Relaxed structures from a DFT study of the Si-terminated fluorite NiSi2(111) / 8 Cl atoms per nm² / Si-terminated fluorite NiSi2(111) junction

They can include metastable forms and reference structures, such as a clean host or a free molecule. Learned potentials proposed many of the starting structures, and made any amorphous part.

One of the parted halves (2 Cl, 20 Ni and 40 Si atoms), relaxed in r2SCAN with the first 30 atoms held:
62
Lattice="6.5966 0 0 -3.2983 9.5214 0 0 0 43" pbc="T T F"
Si 2.199 0 6.5
Si 5.497 1.904 6.5
Si 2.199 3.809 6.5
Si -1.099 5.713 6.5
Si 2.199 7.617 6.5
Ni 0 0 7.277
Ni 3.298 1.904 7.277
Ni 0 3.809 7.277
Ni 3.298 5.713 7.277
Ni 0 7.617 7.277
Si 4.398 0 8.055
Si 1.099 1.904 8.055
Si 4.398 3.809 8.055
Si 1.099 5.713 8.055
Si -2.199 7.617 8.055
Si 0 0 9.61
Si 3.298 1.904 9.61
Si 0 3.809 9.61
Si 3.298 5.713 9.61
Si 0 7.617 9.61
Ni 4.398 0 10.387
Ni 1.099 1.904 10.387
Ni 4.398 3.809 10.387
Ni 1.099 5.713 10.387
Ni -2.199 7.617 10.387
Si 2.199 0 11.165
Si 5.497 1.904 11.165
Si 2.199 3.809 11.165
Si -1.099 5.713 11.165
Si 2.199 7.617 11.165
Si 4.405 0.003 12.727
Si 1.103 1.907 12.728
Si 4.405 3.81 12.727
Si 1.102 5.714 12.724
Si -2.197 7.621 12.724
Ni 2.204 0.002 13.475
Ni 5.502 1.907 13.487
Ni 2.204 3.812 13.475
Ni -1.096 5.719 13.483
Ni 2.202 7.616 13.482
Si 0.006 0 14.286
Si 3.305 1.907 14.281
Si 0.006 3.813 14.286
Si 3.304 5.711 14.287
Si 0.006 7.623 14.287
Si 2.206 0.008 15.873
Si 5.507 1.911 15.914
Si 2.206 3.815 15.873
Si -1.095 5.716 15.881
Si 2.204 7.627 15.881
Ni 0.012 0.004 16.546
Ni 3.301 1.911 16.526
Ni 0.011 3.817 16.547
Ni 3.303 5.721 16.548
Ni 0.005 7.621 16.547
Si 1.125 1.909 17.308
Si 1.107 5.716 17.292
Si -2.191 7.622 17.292
Si 4.403 0.007 17.375
Si 4.403 3.81 17.376
Cl 4.44 3.839 19.446
Cl 1.144 9.49 19.446

One of the parted halves (3 Cl, 20 Ni and 40 Si atoms), relaxed in r2SCAN with the first 30 atoms held:
63
Lattice="6.5966 0 0 -3.2983 9.5214 0 0 0 43" pbc="T T F"
Si 0.022 0.013 29.111
Si 3.32 1.917 29.111
Si 0.022 3.821 29.111
Si 3.32 5.725 29.111
Si 0.022 7.63 29.111
Ni 4.419 0.013 29.888
Ni 1.121 1.917 29.888
Ni 4.419 3.821 29.888
Ni 1.121 5.725 29.888
Ni -2.177 7.63 29.888
Si 2.221 0.013 30.665
Si 5.519 1.917 30.665
Si 2.221 3.821 30.665
Si -1.078 5.725 30.665
Si 2.221 7.63 30.665
Si 4.419 0.013 32.22
Si 1.121 1.917 32.22
Si 4.419 3.821 32.22
Si 1.121 5.725 32.22
Si -2.177 7.63 32.22
Ni 2.221 0.013 32.998
Ni 5.519 1.917 32.998
Ni 2.221 3.821 32.998
Ni -1.078 5.725 32.998
Ni 2.221 7.63 32.998
Si 0.022 0.013 33.775
Si 3.32 1.917 33.775
Si 0.022 3.821 33.775
Si 3.32 5.725 33.775
Si 0.022 7.63 33.775
Cl 1.109 1.913 20.822
Cl 1.118 5.709 20.818
Cl -2.174 7.642 20.817
Si 1.125 1.916 22.887
Si 1.115 5.727 22.88
Si -2.183 7.627 22.879
Si 4.411 0 22.954
Si 4.41 3.832 22.955
Ni 5.513 1.914 23.725
Ni 2.223 0.014 23.751
Ni 2.222 3.815 23.75
Ni -1.083 5.722 23.752
Ni 2.216 7.628 23.751
Si 0.019 0.01 24.359
Si 3.321 1.914 24.402
Si 0.02 3.818 24.359
Si 3.314 5.724 24.374
Si 0.016 7.625 24.372
Si 2.214 0.016 25.991
Si 5.514 1.918 25.981
Si 2.214 3.82 25.991
Si -1.083 5.732 25.991
Si 2.215 7.624 25.991
Ni 0.017 0.013 26.797
Ni 3.315 1.918 26.809
Ni 0.018 3.821 26.798
Ni 3.315 5.72 26.807
Ni 0.016 7.635 26.807
Si 4.417 0.014 27.543
Si 1.115 1.916 27.541
Si 4.418 3.82 27.543
Si 1.116 5.726 27.539
Si -2.183 7.63 27.539

One of the parted halves (1 Cl, 20 Ni and 40 Si atoms), relaxed in r2SCAN with the first 30 atoms held:
61
Lattice="6.5966 0 0 -3.2983 9.5214 0 0 0 43" pbc="T T F"
Si 2.199 0 6.5
Si 5.497 1.904 6.5
Si 2.199 3.809 6.5
Si -1.099 5.713 6.5
Si 2.199 7.617 6.5
Ni 0 0 7.277
Ni 3.298 1.904 7.277
Ni 0 3.809 7.277
Ni 3.298 5.713 7.277
Ni 0 7.617 7.277
Si 4.398 0 8.055
Si 1.099 1.904 8.055
Si 4.398 3.809 8.055
Si 1.099 5.713 8.055
Si -2.199 7.617 8.055
Si 0 0 9.61
Si 3.298 1.904 9.61
Si 0 3.809 9.61
Si 3.298 5.713 9.61
Si 0 7.617 9.61
Ni 4.398 0 10.387
Ni 1.099 1.904 10.387
Ni 4.398 3.809 10.387
Ni 1.099 5.713 10.387
Ni -2.199 7.617 10.387
Si 2.199 0 11.165
Si 5.497 1.904 11.165
Si 2.199 3.809 11.165
Si -1.099 5.713 11.165
Si 2.199 7.617 11.165
Si 4.404 0.003 12.722
Si 1.102 1.907 12.722
Si 4.399 3.812 12.717
Si 1.101 5.715 12.717
Si -2.197 7.62 12.721
Ni 2.205 0.003 13.487
Ni 5.499 1.911 13.49
Ni 2.2 3.813 13.488
Ni -1.098 5.714 13.489
Ni 2.201 7.616 13.49
Si 0.004 0.003 14.275
Si 3.302 1.906 14.276
Si 0.003 3.812 14.287
Si 3.301 5.715 14.287
Si 0.004 7.62 14.277
Si 2.207 0.005 15.877
Si 5.509 1.911 15.88
Si 2.199 3.814 15.861
Si -1.099 5.718 15.861
Si 2.211 7.62 15.88
Ni 0.008 0.005 16.535
Ni 3.304 1.915 16.539
Ni 0.006 7.617 16.54
Ni 0.006 3.817 16.571
Ni 3.305 5.714 16.57
Si 4.408 0.004 17.343
Si 1.11 1.896 17.289
Si 4.397 3.803 17.271
Si 1.099 5.726 17.271
Si -2.188 7.632 17.289
Cl 4.399 0.001 19.421

One of the parted halves (4 Cl, 20 Ni and 40 Si atoms), relaxed in r2SCAN with the first 30 atoms held:
64
Lattice="6.5966 0 0 -3.2983 9.5214 0 0 0 43" pbc="T T F"
Si 0.022 0.013 29.111
Si 3.32 1.917 29.111
Si 0.022 3.821 29.111
Si 3.32 5.725 29.111
Si 0.022 7.63 29.111
Ni 4.419 0.013 29.888
Ni 1.121 1.917 29.888
Ni 4.419 3.821 29.888
Ni 1.121 5.725 29.888
Ni -2.177 7.63 29.888
Si 2.221 0.013 30.665
Si 5.519 1.917 30.665
Si 2.221 3.821 30.665
Si -1.078 5.725 30.665
Si 2.221 7.63 30.665
Si 4.419 0.013 32.22
Si 1.121 1.917 32.22
Si 4.419 3.821 32.22
Si 1.121 5.725 32.22
Si -2.177 7.63 32.22
Ni 2.221 0.013 32.998
Ni 5.519 1.917 32.998
Ni 2.221 3.821 32.998
Ni -1.078 5.725 32.998
Ni 2.221 7.63 32.998
Si 0.022 0.013 33.775
Si 3.32 1.917 33.775
Si 0.022 3.821 33.775
Si 3.32 5.725 33.775
Si 0.022 7.63 33.775
Cl 1.118 1.912 20.837
Cl 4.41 3.825 20.849
Cl 1.112 5.709 20.848
Cl -2.177 7.626 20.837
Si 1.115 1.916 22.896
Si 4.404 3.822 22.905
Si 1.106 5.722 22.904
Si -2.182 7.628 22.896
Si 4.411 0.012 22.957
Ni 2.213 0.011 23.76
Ni 5.506 1.909 23.764
Ni 2.212 3.813 23.8
Ni -1.086 5.729 23.801
Ni 2.208 7.633 23.763
Si 0.009 3.817 24.327
Si 3.307 5.725 24.327
Si 0.015 0.01 24.375
Si 3.31 1.912 24.383
Si 0.012 7.63 24.381
Si 2.208 0.014 25.998
Si 5.511 1.916 26.002
Si 2.218 3.813 26.022
Si -1.081 5.735 26.023
Si 2.213 7.632 26.001
Ni 0.017 0.013 26.809
Ni 3.315 1.908 26.818
Ni 0.016 3.82 26.807
Ni 3.314 5.727 26.807
Ni 0.017 7.64 26.818
Si 4.419 0.013 27.547
Si 1.116 1.915 27.537
Si 4.413 3.82 27.53
Si 1.115 5.727 27.529
Si -2.182 7.632 27.536

One of the parted halves (2 Cl, 20 Ni and 40 Si atoms), relaxed in r2SCAN with the first 30 atoms held:
62
Lattice="6.5966 0 0 -3.2983 9.5214 0 0 0 43" pbc="T T F"
Si 2.199 0 6.5
Si 5.497 1.904 6.5
Si 2.199 3.809 6.5
Si -1.099 5.713 6.5
Si 2.199 7.617 6.5
Ni 0 0 7.277
Ni 3.298 1.904 7.277
Ni 0 3.809 7.277
Ni 3.298 5.713 7.277
Ni 0 7.617 7.277
Si 4.398 0 8.055
Si 1.099 1.904 8.055
Si 4.398 3.809 8.055
Si 1.099 5.713 8.055
Si -2.199 7.617 8.055
Si 0 0 9.61
Si 3.298 1.904 9.61
Si 0 3.809 9.61
Si 3.298 5.713 9.61
Si 0 7.617 9.61
Ni 4.398 0 10.387
Ni 1.099 1.904 10.387
Ni 4.398 3.809 10.387
Ni 1.099 5.713 10.387
Ni -2.199 7.617 10.387
Si 2.199 0 11.165
Si 5.497 1.904 11.165
Si 2.199 3.809 11.165
Si -1.099 5.713 11.165
Si 2.199 7.617 11.165
Si 4.405 0.001 12.727
Si 1.102 1.905 12.724
Si 4.4 3.812 12.724
Si 1.107 5.716 12.727
Si -2.195 7.619 12.728
Ni 2.204 0.002 13.476
Ni 5.501 1.91 13.483
Ni 2.203 3.807 13.482
Ni -1.094 5.715 13.476
Ni 2.204 7.619 13.487
Si 0.007 0.003 14.286
Si 3.305 1.902 14.287
Si 0.007 3.814 14.287
Si 3.305 5.713 14.286
Si 0.007 7.619 14.282
Si 2.207 0.005 15.874
Si 5.503 1.906 15.881
Si 2.204 3.818 15.881
Si -1.091 5.719 15.874
Si 2.21 7.623 15.914
Ni 0.012 0.007 16.546
Ni 3.304 1.911 16.548
Ni 0.005 3.811 16.548
Ni 3.31 5.715 16.547
Ni 0.003 7.622 16.527
Si 1.107 1.906 17.292
Si 4.406 3.812 17.292
Si -2.173 7.62 17.309
Si 4.404 0 17.375
Si 1.105 5.718 17.375
Cl 4.442 0.035 19.445
Cl 1.142 5.68 19.445

One of the parted halves (3 Cl, 20 Ni and 40 Si atoms), relaxed in r2SCAN with the first 30 atoms held:
63
Lattice="6.5966 0 0 -3.2983 9.5214 0 0 0 43" pbc="T T F"
Si 0.022 0.013 29.111
Si 3.32 1.917 29.111
Si 0.022 3.821 29.111
Si 3.32 5.725 29.111
Si 0.022 7.63 29.111
Ni 4.419 0.013 29.888
Ni 1.121 1.917 29.888
Ni 4.419 3.821 29.888
Ni 1.121 5.725 29.888
Ni -2.177 7.63 29.888
Si 2.221 0.013 30.665
Si 5.519 1.917 30.665
Si 2.221 3.821 30.665
Si -1.078 5.725 30.665
Si 2.221 7.63 30.665
Si 4.419 0.013 32.22
Si 1.121 1.917 32.22
Si 4.419 3.821 32.22
Si 1.121 5.725 32.22
Si -2.177 7.63 32.22
Ni 2.221 0.013 32.998
Ni 5.519 1.917 32.998
Ni 2.221 3.821 32.998
Ni -1.078 5.725 32.998
Ni 2.221 7.63 32.998
Si 0.022 0.013 33.775
Si 3.32 1.917 33.775
Si 0.022 3.821 33.775
Si 3.32 5.725 33.775
Si 0.022 7.63 33.775
Cl 1.126 1.903 20.817
Cl 4.425 3.83 20.817
Cl -2.203 7.628 20.822
Si 1.116 1.919 22.879
Si 4.414 3.818 22.88
Si -2.175 7.628 22.887
Si 4.41 0.024 22.954
Si 1.112 5.713 22.954
Ni 2.222 0.007 23.749
Ni -1.076 5.727 23.75
Ni 2.214 7.627 23.725
Ni 5.514 1.914 23.752
Ni 2.216 3.819 23.751
Si 0.02 0.009 24.358
Si 3.314 1.915 24.373
Si 0.016 3.817 24.373
Si 3.317 5.723 24.358
Si 0.022 7.627 24.401
Si 2.213 0.011 25.991
Si 5.514 1.924 25.992
Si 2.215 3.815 25.991
Si -1.084 5.728 25.991
Si 2.215 7.63 25.982
Ni 0.018 0.013 26.797
Ni 3.315 1.911 26.807
Ni 0.017 3.827 26.808
Ni 3.316 5.725 26.797
Ni 0.017 7.63 26.808
Si 4.418 0.011 27.543
Si 1.116 1.917 27.539
Si 4.414 3.82 27.539
Si 1.119 5.726 27.543
Si -2.183 7.629 27.54

One of the parted halves (1 Cl, 20 Ni and 40 Si atoms), relaxed in r2SCAN with the first 30 atoms held:
61
Lattice="6.5966 0 0 -3.2983 9.5214 0 0 0 43" pbc="T T F"
Si 2.199 0 6.5
Si 5.497 1.904 6.5
Si 2.199 3.809 6.5
Si -1.099 5.713 6.5
Si 2.199 7.617 6.5
Ni 0 0 7.277
Ni 3.298 1.904 7.277
Ni 0 3.809 7.277
Ni 3.298 5.713 7.277
Ni 0 7.617 7.277
Si 4.398 0 8.055
Si 1.099 1.904 8.055
Si 4.398 3.809 8.055
Si 1.099 5.713 8.055
Si -2.199 7.617 8.055
Si 0 0 9.61
Si 3.298 1.904 9.61
Si 0 3.809 9.61
Si 3.298 5.713 9.61
Si 0 7.617 9.61
Ni 4.398 0 10.387
Ni 1.099 1.904 10.387
Ni 4.398 3.809 10.387
Ni 1.099 5.713 10.387
Ni -2.199 7.617 10.387
Si 2.199 0 11.165
Si 5.497 1.904 11.165
Si 2.199 3.809 11.165
Si -1.099 5.713 11.165
Si 2.199 7.617 11.165
Si 4.399 0.004 12.718
Si 1.101 1.907 12.717
Si 4.4 3.811 12.722
Si 1.105 5.716 12.723
Si -2.197 7.621 12.722
Ni 2.2 0.005 13.488
Ni 5.499 1.906 13.489
Ni 2.201 3.808 13.491
Ni -1.095 5.716 13.487
Ni 2.201 7.625 13.49
Si 0.003 0.004 14.287
Si 3.302 1.907 14.286
Si 0.004 3.812 14.277
Si 3.301 5.716 14.276
Si 0.004 7.62 14.276
Si 2.199 0.007 15.86
Si 5.498 1.91 15.861
Si 2.212 3.813 15.881
Si -1.091 5.719 15.877
Si 2.211 7.625 15.88
Ni 0.007 3.809 16.541
Ni 3.307 5.718 16.537
Ni 0.006 7.629 16.538
Ni 0.006 0.01 16.571
Ni 3.306 1.906 16.57
Si 1.099 1.918 17.271
Si 4.409 3.824 17.289
Si 1.11 5.718 17.344
Si -2.188 7.61 17.29
Si 1.099 9.516 17.271
Cl 1.096 5.726 19.42

One of the parted halves (4 Cl, 20 Ni and 40 Si atoms), relaxed in r2SCAN with the first 30 atoms held:
64
Lattice="6.5966 0 0 -3.2983 9.5214 0 0 0 43" pbc="T T F"
Si 0.022 0.013 29.111
Si 3.32 1.917 29.111
Si 0.022 3.821 29.111
Si 3.32 5.725 29.111
Si 0.022 7.63 29.111
Ni 4.419 0.013 29.888
Ni 1.121 1.917 29.888
Ni 4.419 3.821 29.888
Ni 1.121 5.725 29.888
Ni -2.177 7.63 29.888
Si 2.221 0.013 30.665
Si 5.519 1.917 30.665
Si 2.221 3.821 30.665
Si -1.078 5.725 30.665
Si 2.221 7.63 30.665
Si 4.419 0.013 32.22
Si 1.121 1.917 32.22
Si 4.419 3.821 32.22
Si 1.121 5.725 32.22
Si -2.177 7.63 32.22
Ni 2.221 0.013 32.998
Ni 5.519 1.917 32.998
Ni 2.221 3.821 32.998
Ni -1.078 5.725 32.998
Ni 2.221 7.63 32.998
Si 0.022 0.013 33.775
Si 3.32 1.917 33.775
Si 0.022 3.821 33.775
Si 3.32 5.725 33.775
Si 0.022 7.63 33.775
Cl 4.415 0.012 20.837
Cl 1.11 1.923 20.849
Cl 4.408 3.808 20.848
Cl 1.121 5.72 20.836
Si 4.412 0.011 22.896
Si 1.105 1.918 22.905
Si 4.404 3.818 22.904
Si 1.115 5.724 22.895
Si -2.186 7.628 22.957
Ni 2.207 0.005 23.764
Ni 5.509 1.909 23.801
Ni 2.211 3.824 23.801
Ni -1.091 5.728 23.764
Ni 2.212 7.627 23.759
Si 3.307 1.913 24.326
Si 0.008 3.82 24.327
Si 0.011 0.008 24.383
Si 3.309 5.725 24.381
Si 0.014 7.627 24.375
Si 2.212 0.012 26.002
Si 5.516 1.909 26.023
Si 2.217 3.83 26.023
Si -1.086 5.727 26.001
Si 2.208 7.63 25.998
Ni 0.016 0.003 26.818
Ni 3.314 1.916 26.807
Ni 0.015 3.822 26.807
Ni 3.315 5.736 26.818
Ni 0.016 7.63 26.809
Si 4.414 0.01 27.537
Si 1.114 1.915 27.53
Si 4.413 3.823 27.529
Si 1.116 5.727 27.537
Si -2.178 7.63 27.547

One of the parted halves (20 Ni and 40 Si atoms), relaxed in r2SCAN with the first 30 atoms held:
60
Lattice="6.5966 0 0 -3.2983 9.5214 0 0 0 43" pbc="T T F"
Si 2.199 0 6.5
Si 5.497 1.904 6.5
Si 2.199 3.809 6.5
Si -1.099 5.713 6.5
Si 2.199 7.617 6.5
Ni 0 0 7.277
Ni 3.298 1.904 7.277
Ni 0 3.809 7.277
Ni 3.298 5.713 7.277
Ni 0 7.617 7.277
Si 4.398 0 8.055
Si 1.099 1.904 8.055
Si 4.398 3.809 8.055
Si 1.099 5.713 8.055
Si -2.199 7.617 8.055
Si 0 0 9.61
Si 3.298 1.904 9.61
Si 0 3.809 9.61
Si 3.298 5.713 9.61
Si 0 7.617 9.61
Ni 4.398 0 10.387
Ni 1.099 1.904 10.387
Ni 4.398 3.809 10.387
Ni 1.099 5.713 10.387
Ni -2.199 7.617 10.387
Si 2.199 0 11.165
Si 5.497 1.904 11.165
Si 2.199 3.809 11.165
Si -1.099 5.713 11.165
Si 2.199 7.617 11.165
Si 4.4 0.003 12.716
Si 1.101 1.906 12.716
Si 4.398 3.81 12.716
Si 1.1 5.714 12.716
Si -2.198 7.619 12.716
Ni 2.201 0.001 13.496
Ni 5.5 1.907 13.495
Ni 2.199 3.81 13.496
Ni -1.101 5.715 13.495
Ni 2.198 7.62 13.494
Si 0.003 0.002 14.278
Si 3.302 1.905 14.277
Si 0.002 3.811 14.278
Si 3.299 5.715 14.278
Si 0.001 7.618 14.278
Si 2.207 0.002 15.862
Si 5.504 1.907 15.862
Si 2.206 3.81 15.862
Si -1.093 5.714 15.861
Si 2.205 7.62 15.861
Ni 0.008 0.002 16.56
Ni 3.306 1.906 16.561
Ni 0.008 3.811 16.56
Ni 3.305 5.716 16.56
Ni 0.007 7.618 16.56
Si 4.406 0 17.267
Si 1.107 1.905 17.267
Si 4.406 3.81 17.269
Si 1.107 5.714 17.265
Si -2.191 7.618 17.265

One of the parted halves (5 Cl, 20 Ni and 40 Si atoms), relaxed in r2SCAN with the first 30 atoms held:
65
Lattice="6.5966 0 0 -3.2983 9.5214 0 0 0 43" pbc="T T F"
Si 0.022 0.013 29.111
Si 3.32 1.917 29.111
Si 0.022 3.821 29.111
Si 3.32 5.725 29.111
Si 0.022 7.63 29.111
Ni 4.419 0.013 29.888
Ni 1.121 1.917 29.888
Ni 4.419 3.821 29.888
Ni 1.121 5.725 29.888
Ni -2.177 7.63 29.888
Si 2.221 0.013 30.665
Si 5.519 1.917 30.665
Si 2.221 3.821 30.665
Si -1.078 5.725 30.665
Si 2.221 7.63 30.665
Si 4.419 0.013 32.22
Si 1.121 1.917 32.22
Si 4.419 3.821 32.22
Si 1.121 5.725 32.22
Si -2.177 7.63 32.22
Ni 2.221 0.013 32.998
Ni 5.519 1.917 32.998
Ni 2.221 3.821 32.998
Ni -1.078 5.725 32.998
Ni 2.221 7.63 32.998
Si 0.022 0.013 33.775
Si 3.32 1.917 33.775
Si 0.022 3.821 33.775
Si 3.32 5.725 33.775
Si 0.022 7.63 33.775
Cl 4.409 0.008 20.861
Cl 1.112 1.911 20.86
Cl 4.409 3.819 20.859
Cl 1.113 5.722 20.86
Cl -2.188 7.626 20.861
Si 4.408 0.011 22.914
Si 1.11 1.915 22.913
Si 4.408 3.819 22.913
Si 1.11 5.723 22.913
Si -2.188 7.627 22.914
Ni 2.209 0.01 23.809
Ni 5.507 1.915 23.809
Ni 2.209 3.819 23.809
Ni -1.089 5.723 23.809
Ni 2.209 7.627 23.809
Si 0.01 0.01 24.344
Si 3.308 1.914 24.344
Si 0.01 3.819 24.345
Si 3.308 5.723 24.344
Si 0.01 7.627 24.344
Si 2.213 0.013 26.029
Si 5.512 1.917 26.029
Si 2.213 3.822 26.029
Si -1.084 5.725 26.029
Si 2.214 7.63 26.029
Ni 0.016 0.013 26.819
Ni 3.315 1.917 26.818
Ni 0.016 3.821 26.82
Ni 3.315 5.726 26.818
Ni 0.016 7.63 26.819
Si 4.415 0.013 27.531
Si 1.116 1.917 27.532
Si 4.415 3.821 27.531
Si 1.116 5.725 27.531
Si -2.182 7.63 27.531
